Relaxed surfaces of RbWO3 (Pm-3m)

Miller indices refer to the conventional cell with roughly a = 4.0 Å. A slab's termination, or an adsorbate's site, needn't be the most stable one. Unless it was free, the lattice is the bulk crystal's, which may come from another functional.

A (211) slab (21 O, 7 Rb and 7 W atoms), relaxed in r2SCAN with the first 13 atoms held:
35
Lattice="5.6112 0 0 0 6.8723 0 0 0 27.2387" pbc="T T F"
W 0 1.145 12
Rb 0 4.582 12
O 2.806 4.582 12
O 1.403 0 12.809
O 4.208 0 12.809
O 0 2.291 13.619
Rb 2.806 2.291 13.619
W 2.806 5.727 13.619
O 1.403 4.582 14.429
O 4.208 4.582 14.429
Rb 0 0 15.239
O 2.806 0 15.239
W 0 3.436 15.239
O 5.61 6.196 7.367
Rb 0 2.158 7.998
O 2.806 2.349 8.813
W 0 5.572 9
O 1.415 4.528 9.432
O 4.197 4.528 9.434
O 0 0.052 10.237
Rb 2.806 6.86 10.295
W 2.806 3.273 10.353
O 1.4 2.265 11.159
O 4.211 2.264 11.159
O 1.4 2.317 16.08
O 4.211 2.317 16.079
W 2.806 1.309 16.886
Rb 2.806 4.594 16.944
O 0 4.529 17.001
O 1.415 0.053 17.806
O 4.197 0.054 17.805
W 0 5.882 18.239
O 2.806 2.232 18.426
Rb 0 2.424 19.241
O 5.61 5.258 19.872

A (310) slab (54 O, 18 Rb and 18 W atoms), relaxed in r2SCAN with the first 34 atoms held:
90
Lattice="7.9355 0 0 0 12.5471 0 0 0 27.1924" pbc="T T F"
O 1.984 5.646 11.714
O 5.952 5.646 11.714
O 1.984 11.92 11.714
O 5.952 11.92 11.714
O 0 3.764 12.341
W 1.984 3.764 12.341
O 3.968 3.764 12.341
W 5.952 3.764 12.341
Rb 0 10.038 12.341
Rb 3.968 10.038 12.341
O 1.984 1.882 12.969
O 5.952 1.882 12.969
O 1.984 8.156 12.969
O 5.952 8.156 12.969
O 0 0 13.596
W 1.984 0 13.596
O 3.968 0 13.596
W 5.952 0 13.596
Rb 0 6.274 13.596
Rb 3.968 6.274 13.596
O 1.984 4.391 14.224
O 5.952 4.391 14.224
O 1.984 10.665 14.224
O 5.952 10.665 14.224
Rb 0 2.509 14.851
Rb 3.968 2.509 14.851
O 0 8.783 14.851
W 1.984 8.783 14.851
O 3.968 8.783 14.851
W 5.952 8.783 14.851
O 1.984 0.627 15.478
O 5.952 0.627 15.478
O 1.984 6.901 15.478
O 5.952 6.901 15.478
O 1.984 3.421 7.382
O 1.984 10.528 8.09
Rb 3.971 8.676 8.231
Rb 7.932 8.676 8.231
O 5.952 0.016 8.377
O 4.084 2.151 8.657
O 7.819 2.151 8.657
W 1.984 2.3 8.71
W 5.952 1.848 8.889
O 1.984 0.478 9.068
O 1.984 6.995 9.306
O 5.952 6.989 9.292
Rb 3.992 5.012 9.395
Rb 7.911 5.012 9.395
W 1.984 11.172 9.728
O 4.01 11.278 9.798
O 7.893 11.278 9.798
W 5.952 11.379 9.942
O 5.952 9.483 10.325
O 5.952 3.061 10.389
O 1.984 3.151 10.379
O 1.984 9.395 10.497
W 1.984 7.501 11.045
W 5.952 7.489 11.037
O 3.978 7.524 11.077
O 7.925 7.524 11.077
Rb 0.076 1.219 11.216
Rb 3.892 1.219 11.216
Rb 4.043 11.328 15.977
Rb 7.86 11.328 15.977
O 0.01 5.023 16.115
O 3.957 5.023 16.115
W 5.952 5.046 16.147
W 1.984 5.058 16.155
O 5.952 3.152 16.696
O 5.952 9.396 16.813
O 1.984 9.486 16.803
O 1.984 3.064 16.867
W 1.984 1.168 17.25
O 0.042 1.269 17.395
O 3.925 1.269 17.395
W 5.952 1.375 17.465
Rb 0.024 7.535 17.798
Rb 3.943 7.535 17.798
O 1.984 5.558 17.901
O 5.952 5.552 17.886
O 5.952 12.069 18.124
W 1.984 10.699 18.304
W 5.952 10.247 18.482
O 0.116 10.396 18.535
O 3.851 10.396 18.535
O 1.984 12.531 18.816
Rb 0.003 3.871 18.961
Rb 3.964 3.871 18.961
O 5.952 2.019 19.103
O 5.952 9.126 19.81

A (100) slab (12 O, 4 Rb and 4 W atoms), relaxed in r2SCAN with the first 10 atoms held:
20
Lattice="3.9677 0 0 0 3.9677 0 0 0 29.7871" pbc="T T F"
O 1.984 0 11.918
O 0 1.984 11.918
W 1.984 1.984 11.918
Rb 0 0 13.902
O 1.984 1.984 13.902
O 1.984 0 15.885
O 0 1.984 15.885
W 1.984 1.984 15.885
Rb 0 0 17.869
O 1.984 1.984 17.869
O 1.984 0 7.864
O 0 1.984 7.864
W 1.984 1.984 8.024
Rb 0 0 9.908
O 1.984 1.984 9.901
O 1.984 0 19.869
O 0 1.984 19.869
W 1.984 1.984 19.907
O 1.984 1.984 21.727
Rb 0 0 22.096

A (210) slab (36 O, 12 Rb and 12 W atoms), relaxed in r2SCAN with the first 24 atoms held:
60
Lattice="7.9355 0 0 0 8.8721 0 0 0 26.5465" pbc="T T F"
Rb 0 1.774 11.499
Rb 3.968 1.774 11.499
O 1.984 6.21 11.499
O 5.952 6.21 11.499
O 1.984 0 12.386
O 5.952 0 12.386
O 0 4.436 12.386
W 1.984 4.436 12.386
O 3.968 4.436 12.386
W 5.952 4.436 12.386
O 1.984 2.662 13.273
O 5.952 2.662 13.273
Rb 0 7.098 13.273
Rb 3.968 7.098 13.273
O 0 0.887 14.16
W 1.984 0.887 14.16
O 3.968 0.887 14.16
W 5.952 0.887 14.16
O 1.984 5.323 14.16
O 5.952 5.323 14.16
Rb 0 3.549 15.048
Rb 3.968 3.549 15.048
O 1.984 7.985 15.048
O 5.952 7.985 15.048
O 1.916 3.478 7.453
Rb 0.018 8.709 7.635
Rb 3.946 5.543 8.078
O 7.827 2.531 8.854
O 4.022 2.672 8.919
O 5.993 7.074 8.928
O 1.964 7.169 8.914
W 2.142 2.622 8.973
W 6.009 2.487 9.127
Rb 0.054 5.316 9.285
O 5.848 0.713 9.428
O 1.989 0.858 9.549
O 1.98 3.625 10.522
O 5.937 3.711 10.52
W 5.911 7.822 10.548
W 1.992 7.874 10.559
O 3.968 7.921 10.617
O 7.926 7.965 10.594
O 0 6.275 15.93
O 1.969 1.612 16.027
O 5.948 1.698 16.025
O 3.959 6.231 15.953
W 5.959 6.322 15.988
W 1.943 6.373 15.999
O 5.957 4.465 16.998
O 1.88 4.61 17.119
Rb 4.022 0.008 17.261
W 2.041 2.836 17.419
O 0.054 2.651 17.628
W 6.11 2.702 17.574
O 5.932 7.026 17.632
O 2.026 7.121 17.619
O 3.859 2.792 17.692
Rb 7.914 8.653 18.468
Rb 3.985 5.486 18.912
O 5.883 1.846 19.093

A (310) slab (27 O, 9 Rb and 9 W atoms), relaxed in r2SCAN with the first 18 atoms held:
45
Lattice="3.9677 0 0 0 12.5471 0 0 0 28.4471" pbc="T T F"
O 0 3.764 12.341
W 1.984 3.764 12.341
Rb 0 10.038 12.341
O 1.984 1.882 12.969
O 1.984 8.156 12.969
O 0 0 13.596
W 1.984 0 13.596
Rb 0 6.274 13.596
O 1.984 4.391 14.224
O 1.984 10.665 14.224
Rb 0 2.509 14.851
O 0 8.783 14.851
W 1.984 8.783 14.851
O 1.984 0.627 15.478
O 1.984 6.901 15.478
O 0 5.019 16.106
W 1.984 5.019 16.106
Rb 0 11.292 16.106
O 1.984 11.356 8.176
Rb 0 8.779 8.272
O 1.984 6.941 9.303
Rb 0 4.894 9.524
W 1.984 11.123 9.915
O 0 11.195 9.936
O 1.984 9.336 10.372
O 1.984 3.258 10.585
Rb 0 1.369 10.795
W 1.984 7.423 11.059
O 0 7.478 11.085
O 1.984 12.014 11.63
O 1.984 5.653 11.734
O 1.984 3.153 16.84
O 1.984 9.467 16.784
W 1.984 1.227 17.258
Rb 0 7.592 17.301
O 0 1.294 17.448
O 1.984 5.701 18.066
O 1.984 11.99 18.061
W 1.984 10.115 18.522
O 0 10.159 18.667
Rb 0 3.735 19.192
O 1.984 8.444 19.51
W 1.984 6.507 19.74
O 0 6.588 19.767
O 1.984 5.243 20.941

A (320) slab (30 O, 10 Rb and 10 W atoms), relaxed in r2SCAN with the first 20 atoms held:
50
Lattice="3.9677 0 0 0 14.3059 0 0 0 27.4547" pbc="T T F"
O 1.984 3.301 11.802
O 0 10.454 11.802
W 1.984 10.454 11.802
O 1.984 6.052 12.352
Rb 0 13.205 12.352
O 0 1.651 12.902
W 1.984 1.651 12.902
O 1.984 8.804 12.902
Rb 0 4.402 13.452
O 1.984 11.555 13.452
O 1.984 0 14.002
O 0 7.153 14.002
W 1.984 7.153 14.002
O 1.984 2.751 14.553
Rb 0 9.904 14.553
O 1.984 5.502 15.103
O 0 12.655 15.103
W 1.984 12.655 15.103
Rb 0 1.1 15.653
O 1.984 8.253 15.653
Rb 0 2.034 8.01
O 1.984 14.239 8.036
Rb 0 11.086 8.533
O 0 8.154 8.644
W 1.984 8.045 8.848
O 1.984 3.567 9.13
O 1.984 6.273 9.294
O 0 13.784 9.721
W 1.984 13.795 9.759
O 1.984 9.506 9.996
W 1.984 4.647 10.5
O 0 4.807 10.611
O 1.984 12.092 10.564
O 1.984 0.642 11.202
Rb 0 7.561 11.329
O 0 3.855 16.212
W 1.984 3.913 16.215
O 1.984 11.059 16.224
O 1.984 13.646 16.816
Rb 0 6.62 17.036
O 0 9.431 17.202
W 1.984 9.507 17.197
O 1.984 2.213 17.487
O 1.984 4.841 17.786
O 0 0.543 18.306
W 1.984 0.467 18.267
O 1.984 9.686 18.958
Rb 0 3.426 19.123
Rb 0 11.831 19.293
O 1.984 14.002 19.859

A (110) slab (18 O, 6 Rb and 6 W atoms), relaxed in r2SCAN with the first 18 atoms held:
30
Lattice="3.9677 0 0 0 5.6112 0 0 0 32.7337" pbc="T T F"
Rb 0 0 12.158
O 0 2.806 12.158
W 1.984 2.806 12.158
O 1.984 1.403 13.561
O 1.984 4.208 13.561
O 0 0 14.964
W 1.984 0 14.964
Rb 0 2.806 14.964
O 1.984 1.403 16.367
O 1.984 4.208 16.367
Rb 0 0 17.77
O 0 2.806 17.77
W 1.984 2.806 17.77
O 1.984 1.403 19.172
O 1.984 4.208 19.172
O 0 0 20.575
W 1.984 0 20.575
Rb 0 2.806 20.575
O 1.984 0.441 7.781
Rb 0 2.713 8.53
W 1.984 0.025 9.495
O 0 5.572 9.475
O 1.984 4.08 10.592
O 1.984 1.442 10.69
O 1.984 4.248 22.044
O 1.984 1.274 22.142
W 1.984 2.83 23.239
O 0 2.767 23.259
Rb 0 5.518 24.204
O 1.984 3.247 24.952
